Relaxed structures from a DFT study of one Nb atom on free-standing graphene with a Stone-Wales defect

They can include metastable forms and reference structures, such as a clean host or a free molecule. Learned potentials proposed many of the starting structures, and made any amorphous part.

A slab (C72Nb, net moment 3 μB), relaxed in r2SCAN+rVV10:
73
Lattice="14.7285 0 0 -7.3642 12.7552 0 0 0 14" pbc="T T F"
C 0.35 0.608 6.018
C 7.008 12.14 6.021
C 11.752 0.272 6.538
C 11.761 1.708 6.497
C 12.999 2.433 6.537
C -5.643 10.315 6.537
C -4.404 11.041 6.495
C -4.395 12.476 6.536
C 1.741 0.564 6.594
C -0.384 1.79 6.595
C 10.504 2.433 6.602
C -3.147 10.315 6.601
C 7.741 10.958 6.598
C 5.618 12.185 6.598
C 9.24 0.329 6.706
C 4.232 0.383 6.722
C 9.256 1.744 6.674
C -1.786 3.858 6.722
C 10.476 3.859 6.673
C 11.694 4.58 6.706
C -4.337 8.168 6.705
C -3.119 8.889 6.672
C 9.143 8.891 6.722
C -1.899 11.003 6.672
C -1.883 12.419 6.705
C 3.126 12.364 6.723
C 6.739 0.353 6.757
C 6.774 1.766 6.835
C 8.014 2.459 6.792
C 9.236 4.576 6.792
C -3.066 6.014 6.757
C 9.216 5.997 6.834
C 10.423 6.734 6.757
C -1.859 6.75 6.834
C -1.879 8.172 6.791
C -0.657 10.288 6.791
C 0.584 10.981 6.834
C 0.618 12.395 6.757
C 8.008 3.874 6.878
C -0.651 8.873 6.877
C 4.31 1.794 6.969
C 5.546 2.476 6.991
C -0.603 4.631 6.969
C -0.631 6.043 6.991
C 7.988 6.705 6.991
C 7.961 8.117 6.968
C 1.811 10.271 6.99
C 3.047 10.954 6.968
C 1.905 1.903 7.057
C 0.694 2.602 7.057
C 5.549 3.889 7.148
C 6.779 4.584 7.069
C 6.765 5.997 7.147
C 0.592 6.751 7.148
C 0.579 8.164 7.068
C 1.809 8.859 7.147
C 6.663 10.146 7.058
C 5.453 10.845 7.058
C 3.125 2.536 7.185
C 0.631 3.975 7.186
C 6.725 8.772 7.184
C 4.232 10.212 7.185
C 3.096 3.937 7.332
C 4.325 4.611 7.305
C 1.859 4.651 7.332
C 1.829 6.052 7.304
C 5.528 6.696 7.303
C 3.033 8.137 7.303
C 5.498 8.097 7.33
C 4.261 8.811 7.33
C 4.298 6.016 7.354
C 3.059 6.732 7.354
Nb 0 0.001 7.982

A slab (C72Nb, net moment 1 μB), relaxed in r2SCAN+rVV10:
73
Lattice="14.7285 0 0 -7.3642 12.7552 0 0 0 14" pbc="T T F"
C 6.632 10.073 5.87
C 5.405 10.771 5.856
C 6.692 8.705 5.999
C 4.194 10.157 6.006
C 5.613 12.16 6.025
C 5.464 8.042 6.131
C 4.226 8.758 6.135
C 7.718 10.919 6.095
C 7.952 8.095 6.194
C 3.019 10.943 6.211
C 7.058 12.225 6.192
C 11.799 0.261 6.34
C 9.126 8.896 6.292
C -5.688 10.354 6.308
C 3.114 12.348 6.332
C 5.514 6.676 6.417
C 7.99 6.688 6.361
C 3.017 8.121 6.419
C 1.782 10.271 6.37
C 9.253 0.324 6.491
C 11.814 1.717 6.521
C 6.765 5.988 6.466
C 9.226 5.999 6.48
C 10.423 6.75 6.515
C -4.357 8.189 6.456
C -3.15 8.922 6.545
C 1.79 8.86 6.466
C 0.564 10.996 6.497
C -4.453 11.087 6.544
C 0.613 12.406 6.544
C 9.285 1.743 6.568
C 10.542 2.433 6.568
C 8.033 3.876 6.628
C 10.505 3.863 6.607
C 9.26 4.576 6.565
C -1.908 8.206 6.639
C -0.675 8.902 6.621
C -0.688 10.316 6.573
C -3.194 10.357 6.568
C -1.93 11.036 6.621
C 6.743 0.367 6.685
C 0.332 0.572 6.699
C 13.038 2.45 6.718
C 8.046 2.458 6.66
C 6.795 4.59 6.658
C 11.711 4.6 6.689
C -3.068 6.04 6.655
C 4.303 6.031 6.698
C 3.062 6.748 6.696
C -1.872 6.784 6.724
C 0.565 8.187 6.651
C -1.897 12.448 6.718
C 6.794 1.777 6.753
C -1.771 3.897 6.829
C -4.436 12.518 6.781
C 4.231 0.415 6.87
C -0.354 1.841 6.937
C 5.577 2.5 6.912
C 5.571 3.915 6.864
C -0.635 6.088 6.888
C 1.845 6.098 6.944
C 0.593 6.789 6.851
C 1.769 0.625 6.956
C 4.336 1.828 7.04
C -0.599 4.681 7.011
C 4.349 4.654 6.953
C 0.658 4.049 7.24
C 3.135 4.007 7.203
C 1.892 4.724 7.195
C 1.947 1.971 7.278
C 3.171 2.604 7.255
C 0.728 2.681 7.284
Nb 13.319 0.135 8.144

A slab (C72Nb, net moment 3 μB), relaxed in r2SCAN+rVV10:
73
Lattice="14.7285 0 0 -7.3642 12.7552 0 0 0 14" pbc="T T F"
Nb 13.27 0.947 5.864
C 6.036 11.699 5.953
C 0.686 0.256 6.083
C 7.476 11.772 6.177
C 1.856 0.557 6.84
C 5.573 10.647 6.751
C 7.9 10.676 6.964
C 11.624 0.502 7.062
C -4.357 12.46 7.129
C 6.73 9.975 7.229
C 4.299 10.203 7.195
C 3.093 10.993 7.232
C 3.097 12.443 7.223
C -5.559 10.222 7.328
C -4.355 11.013 7.255
C 4.25 0.391 7.399
C -0.63 1.921 7.425
C 1.854 1.886 7.354
C 9.216 0.382 7.463
C 11.618 1.859 7.462
C -3.117 10.319 7.484
C 1.855 10.308 7.469
C -1.871 11.018 7.483
C 0.612 11.016 7.492
C -1.874 12.434 7.47
C 0.611 12.431 7.492
C 6.732 0.38 7.554
C 4.274 1.801 7.596
C 9.194 1.8 7.639
C 0.608 2.563 7.57
C 12.872 2.582 7.621
C -0.631 10.316 7.561
C 6.732 1.789 7.704
C 3.055 2.53 7.668
C 10.399 2.542 7.683
C 4.281 8.845 7.657
C -3.1 8.907 7.709
C -0.632 8.906 7.703
C 1.835 8.895 7.672
C 5.5 2.491 7.777
C 7.962 2.492 7.793
C -1.865 3.982 7.844
C -1.865 8.208 7.799
C 0.6 8.201 7.782
C 3.049 8.171 7.803
C 6.724 8.732 7.793
C 9.185 8.852 7.75
C 3.045 3.925 7.924
C 10.411 3.936 7.905
C 0.598 3.952 7.869
C -0.632 4.668 7.927
C 11.637 4.664 7.937
C -1.861 6.793 7.933
C 0.597 6.789 7.923
C 5.481 8.099 7.889
C 7.975 8.113 7.947
C -4.313 8.178 7.857
C 5.499 3.897 7.978
C 7.961 3.899 7.983
C 1.823 4.648 7.955
C 4.269 4.611 8.027
C 9.187 4.619 8.029
C -3.086 6.075 7.992
C -0.632 6.087 7.957
C 1.819 6.066 7.982
C 3.047 6.76 7.984
C 10.414 6.767 8.015
C 6.728 4.598 8.069
C 4.261 6.022 8.067
C 6.729 6.013 8.137
C 9.197 6.032 8.09
C 5.488 6.71 8.083
C 7.967 6.717 8.113

A slab (C72Nb, net moment 3 μB), relaxed in r2SCAN+rVV10:
73
Lattice="14.7285 0 0 -7.3642 12.7552 0 0 0 14" pbc="T T F"
Nb 13.695 0.59 5.757
C 0.94 0.222 6.1
C 7.637 11.823 6.107
C 2.002 0.583 6.944
C 7.858 10.729 6.957
C -0.567 1.935 7.173
C 5.404 12.277 7.182
C -5.577 10.232 7.283
C -4.343 11.01 7.288
C -4.286 12.467 7.273
C 11.625 0.319 7.45
C 1.915 1.899 7.439
C 12.9 2.526 7.443
C 11.667 1.766 7.462
C 0.652 2.575 7.49
C 6.677 10.147 7.458
C 5.46 10.902 7.507
C 4.285 0.382 7.648
C -3.123 10.306 7.565
C 10.435 2.478 7.662
C -1.851 3.932 7.698
C -3.105 8.883 7.707
C 9.175 8.853 7.659
C -1.882 11.002 7.705
C -1.864 12.418 7.748
C 3.033 12.392 7.707
C 9.183 0.356 7.787
C 4.3 1.796 7.838
C 9.203 1.776 7.773
C 3.09 2.537 7.848
C 0.617 3.94 7.843
C 10.427 3.896 7.771
C -0.627 4.635 7.845
C 11.647 4.623 7.783
C -4.322 8.16 7.754
C -1.877 8.176 7.845
C -0.656 10.292 7.847
C 6.729 0.365 7.856
C 6.747 1.779 7.926
C 7.978 2.484 7.906
C 9.202 4.603 7.908
C -3.087 6.039 7.854
C 9.196 6.022 7.931
C 10.413 6.744 7.859
C -1.868 6.756 7.891
C 7.959 8.134 7.854
C 6.712 8.811 7.868
C -0.648 8.877 7.906
C 4.26 10.251 7.86
C 0.578 10.994 7.895
C 3.036 10.98 7.857
C 0.59 12.408 7.856
C 5.522 2.49 7.99
C 7.975 3.899 7.976
C -0.638 6.048 7.955
C 7.969 6.727 8
C 0.579 8.168 8.036
C 1.807 10.283 7.964
C 3.067 3.929 8.081
C 5.519 3.904 8.122
C 1.834 4.635 8.056
C 6.748 4.607 8.104
C 1.818 6.044 8.147
C 6.743 6.023 8.129
C 0.587 6.753 8.063
C 5.494 8.134 8.097
C 4.266 8.849 8.072
C 1.809 8.87 8.069
C 4.292 4.619 8.191
C 4.28 6.031 8.243
C 3.047 6.743 8.219
C 5.509 6.728 8.2
C 3.038 8.158 8.155

A slab (C72Nb, net moment 1 μB), relaxed in r2SCAN+rVV10:
73
Lattice="14.7285 0 0 -7.3642 12.7552 0 0 0 14" pbc="T T F"
Nb 13.337 0.136 5.865
C 1.954 1.97 6.731
C 3.178 2.603 6.74
C 0.736 2.68 6.727
C 0.665 4.047 6.759
C 3.143 4.006 6.78
C 1.9 4.723 6.789
C 4.343 1.827 6.954
C -0.591 4.68 6.989
C 4.358 4.654 7.021
C 1.852 6.098 7.032
C 4.239 0.415 7.132
C 1.777 0.625 7.059
C -0.345 1.841 7.079
C 5.585 2.499 7.076
C 5.58 3.915 7.115
C -0.627 6.087 7.104
C 0.601 6.79 7.131
C 6.802 1.777 7.238
C -1.763 3.897 7.178
C -4.427 12.519 7.228
C 6.751 0.367 7.309
C 0.341 0.574 7.322
C 8.054 2.458 7.332
C 13.046 2.451 7.294
C 6.804 4.59 7.322
C 11.72 4.601 7.315
C -3.06 6.04 7.346
C 4.312 6.032 7.27
C 3.071 6.749 7.272
C -1.863 6.784 7.272
C 0.573 8.187 7.329
C -1.888 12.448 7.28
C 9.293 1.744 7.429
C 10.55 2.433 7.434
C 8.041 3.876 7.36
C 10.513 3.863 7.394
C 9.268 4.576 7.429
C -1.9 8.206 7.355
C -0.667 8.903 7.367
C -0.68 10.316 7.417
C -3.186 10.357 7.433
C -1.922 11.036 7.376
C 0.622 12.406 7.448
C 9.261 0.324 7.504
C 11.822 1.718 7.486
C 6.773 5.988 7.511
C 9.234 5.999 7.513
C 10.431 6.75 7.483
C 3.026 8.121 7.55
C -4.349 8.189 7.543
C -3.141 8.922 7.454
C 1.799 8.86 7.508
C 0.572 10.996 7.49
C -4.445 11.087 7.463
C 5.522 6.677 7.553
C 7.998 6.688 7.625
C 1.791 10.271 7.611
C 11.808 0.26 7.662
C 9.135 8.895 7.706
C -5.68 10.354 7.698
C 3.122 12.348 7.662
C 5.472 8.041 7.842
C 7.96 8.094 7.794
C 4.234 8.758 7.836
C 3.027 10.942 7.774
C 7.065 12.225 7.821
C 7.726 10.918 7.911
C 6.699 8.704 7.984
C 4.201 10.156 7.975
C 5.62 12.158 7.979
C 6.638 10.071 8.123
C 5.412 10.769 8.135
